Relaxed structures: Fm-3m BaTe(100) on I4/mmm Ba2HfS4(001)

1 cell of BaTe(100) on 1 of Ba2HfS4(001), with [01-1] along [010]; the film is strained by −0.9% and −0.9% in the plane and +0.5% along its normal. The learned potential PET-MAD placed the film on the substrate, for up to three pairs of terminations. DFT then relaxed up to 6 Å on each side of the interface, with the rest of the substrate held and the rest of the film rigid, and the same atoms of each slab alone.

The interface (12 Ba, 3 Hf, 12 S and 6 Te atoms), relaxed in r2SCAN+rVV10:
33
Lattice="4.9221 0 0 0 4.9221 0 0 0 56" pbc="T T F"
S 4.919 4.919 7.255
Ba 2.464 2.459 7.674
S 0.004 2.459 9.814
Hf 0.001 4.92 9.774
S 2.462 4.919 9.814
Ba 2.461 2.461 12.048
S 0 0 12.367
S 2.461 2.461 15.123
Ba 0 0 15.441
S 2.461 0 17.679
S 0 2.461 17.679
Hf 2.461 2.461 17.679
Ba 0 0 19.917
S 2.461 2.461 20.236
S 0 0 22.991
Ba 2.461 2.461 23.31
Hf 0 4.922 25.548
S 0.001 2.461 25.551
S 2.461 4.922 25.551
Ba 2.463 2.46 27.765
S 0 4.921 28.104
Te 2.462 2.456 31.234
Ba 0.001 4.917 31.199
Ba 2.463 2.452 34.734
Te 0.002 4.913 34.738
Te 2.463 2.45 38.248
Ba 0.001 4.911 38.248
Ba 2.463 2.45 41.775
Te 0.001 4.911 41.775
Te 2.467 2.456 45.281
Ba 0.007 4.916 45.302
Ba 2.469 2.453 48.711
Te 0.007 4.916 48.79

The strained slab of Fm-3m BaTe(100) alone (6 Ba and 6 Te atoms), relaxed in r2SCAN+rVV10:
12
Lattice="4.9221 0 0 0 4.9221 0 0 0 30.72" pbc="T T F"
Te 2.464 2.445 6.582
Ba 0.004 4.905 6.662
Ba 2.462 2.444 10.069
Te 0 4.907 10.09
Te 2.459 2.44 13.596
Ba 4.92 4.901 13.596
Ba 2.459 2.44 17.123
Te 4.92 4.901 17.123
Te 2.464 2.447 20.629
Ba 0.004 4.907 20.65
Ba 2.466 2.444 24.058
Te 0.004 4.907 24.138
